Relaxed surfaces of ScZr3C2NO (Pm)

Miller indices refer to the conventional cell with roughly a = 5.7 Å, b = 3.3 Å, c = 5.7 Å, beta = 109.5°. A slab's termination, or an adsorbate's site, needn't be the most stable one. Unless it was free, the lattice is the bulk crystal's, which may come from another functional.

A (10-1) slab (4 C, 2 N, 2 O, 2 Sc and 6 Zr atoms), relaxed in r2SCAN with the first 8 atoms held:
16
Lattice="3.2723 0 0 0 6.5545 0 0 0 22.0093" pbc="T T F"
N 0 1.629 9.817
Zr 1.636 3.294 9.759
C 0 4.909 9.81
Zr 1.636 6.542 9.872
C 1.636 0.001 12.139
Zr 0 1.578 12.144
O 1.636 3.281 12.144
Sc 0 4.947 12.137
O 1.636 0.031 7.509
C 1.636 3.303 7.507
Sc 0 1.685 7.628
Zr 0 4.869 7.61
Zr 1.636 3.268 14.337
Zr 1.636 6.546 14.335
N 0 4.876 14.414
C 0 1.667 14.459

A (10-1) slab (4 C, 2 N, 2 O, 2 Sc and 6 Zr atoms), relaxed in r2SCAN with the first 8 atoms held:
16
Lattice="3.2723 0 0 0 6.5545 0 0 0 22.0093" pbc="T T F"
O 1.636 0.031 6.259
C 1.636 3.303 6.257
Sc 0 1.685 6.378
Zr 0 4.869 6.36
Zr 1.636 3.294 8.509
N 0 1.629 8.567
C 0 4.909 8.56
Zr 1.636 6.542 8.622
Zr 0 1.567 10.85
Sc 0 4.968 10.864
C 1.636 6.546 10.933
O 1.636 3.293 10.991
Zr 1.636 3.27 13.111
Zr 1.636 6.547 13.101
C 0 1.664 13.205
N 0 4.88 13.176

A (10-1) slab (4 C, 2 N, 2 O, 2 Sc and 6 Zr atoms), relaxed in r2SCAN with the first 8 atoms held:
16
Lattice="3.2723 0 0 0 6.5545 0 0 0 22.0093" pbc="T T F"
C 0 1.667 6.301
N 0 4.876 6.345
Zr 1.636 3.268 6.422
Zr 1.636 6.546 6.424
C 1.636 0.001 8.62
Zr 0 1.578 8.615
O 1.636 3.281 8.616
Sc 0 4.947 8.622
Zr 1.636 3.272 10.943
Zr 1.636 6.549 10.877
N 0 1.622 11.001
C 0 4.896 10.991
Sc 0 1.676 13.141
O 1.636 0.015 13.248
C 1.636 3.292 13.236
Zr 0 4.848 13.151

A (10-1) slab with H added as an adsorbate (8 C, 1 H, 4 N, 4 O, 4 Sc and 12 Zr atoms), relaxed in r2SCAN with the first 16 atoms held:
33
Lattice="6.5445 0 0 0 6.5545 0 0 0 22.0093" pbc="T T F"
O 1.636 0.031 6.259
O 4.908 0.031 6.259
C 1.636 3.303 6.257
C 4.908 3.303 6.257
Sc 0 1.685 6.378
Sc 3.272 1.685 6.378
Zr 0 4.869 6.36
Zr 3.272 4.869 6.36
Zr 1.636 3.294 8.509
Zr 4.908 3.294 8.509
N 0 1.629 8.567
N 3.272 1.629 8.567
C 0 4.909 8.56
C 3.272 4.909 8.56
Zr 1.636 6.542 8.622
Zr 4.908 6.542 8.622
C 4.908 0.001 10.922
Zr 0.023 1.583 10.875
Zr 3.249 1.583 10.875
O 1.636 3.275 10.867
Sc 0.024 4.938 10.876
Sc 3.248 4.938 10.876
C 1.636 6.551 10.935
O 4.908 3.284 10.993
Zr 4.908 3.259 13.128
N 3.279 4.874 13.141
N 6.538 4.874 13.141
Zr 1.636 6.531 13.117
Zr 4.908 6.534 13.094
C 3.277 1.649 13.188
C 6.539 1.649 13.188
Zr 1.636 3.274 13.453
H 1.636 3.503 15.323

A (10-1) slab with H added as an adsorbate (8 C, 1 H, 4 N, 4 O, 4 Sc and 12 Zr atoms), relaxed in r2SCAN with the first 16 atoms held:
33
Lattice="6.5445 0 0 0 6.5545 0 0 0 22.0093" pbc="T T F"
C 0 1.667 6.301
C 3.272 1.667 6.301
N 0 4.876 6.345
N 3.272 4.876 6.345
Zr 1.636 3.268 6.422
Zr 4.908 3.268 6.422
Zr 1.636 6.546 6.424
Zr 4.908 6.546 6.424
C 1.636 0.001 8.62
C 4.908 0.001 8.62
Zr 0 1.578 8.615
Zr 3.272 1.578 8.615
O 1.636 3.281 8.616
O 4.908 3.281 8.616
Sc 0 4.947 8.622
Sc 3.272 4.947 8.622
Zr 1.627 6.542 10.887
Zr 4.918 6.542 10.887
N 0 1.623 11.039
N 3.272 1.637 10.975
Zr 1.61 3.273 10.986
Zr 4.935 3.273 10.986
C 0 4.896 11.032
C 3.272 4.881 10.987
O 1.796 0.042 13.1
O 4.748 0.042 13.1
Sc 3.272 1.661 13.129
Zr 3.272 4.868 13.15
Sc 0 1.59 13.287
C 1.619 3.299 13.26
C 4.925 3.299 13.26
Zr 0 4.863 13.309
H 0 6.374 14.756

A (10-1) slab with H added as an adsorbate (8 C, 1 H, 4 N, 4 O, 4 Sc and 12 Zr atoms), relaxed in r2SCAN with the first 16 atoms held:
33
Lattice="6.5445 0 0 0 6.5545 0 0 0 22.0093" pbc="T T F"
C 0 1.667 6.301
C 3.272 1.667 6.301
N 0 4.876 6.345
N 3.272 4.876 6.345
Zr 1.636 3.268 6.422
Zr 4.908 3.268 6.422
Zr 1.636 6.546 6.424
Zr 4.908 6.546 6.424
C 1.636 0.001 8.62
C 4.908 0.001 8.62
Zr 0 1.578 8.615
Zr 3.272 1.578 8.615
O 1.636 3.281 8.616
O 4.908 3.281 8.616
Sc 0 4.947 8.622
Sc 3.272 4.947 8.622
Zr 1.636 3.266 10.936
Zr 4.908 3.281 10.925
Zr 1.636 6.546 10.872
Zr 4.908 6.542 10.862
N 3.275 1.624 10.991
N 6.542 1.624 10.991
C 0.003 4.898 10.981
C 3.269 4.898 10.981
Sc 3.315 1.666 13.105
Sc 6.502 1.666 13.105
Zr 3.305 4.89 13.128
Zr 6.512 4.89 13.128
O 1.636 0.035 13.245
C 4.908 3.301 13.234
O 4.908 0.035 13.264
C 1.636 3.294 13.321
H 1.636 2.745 14.307
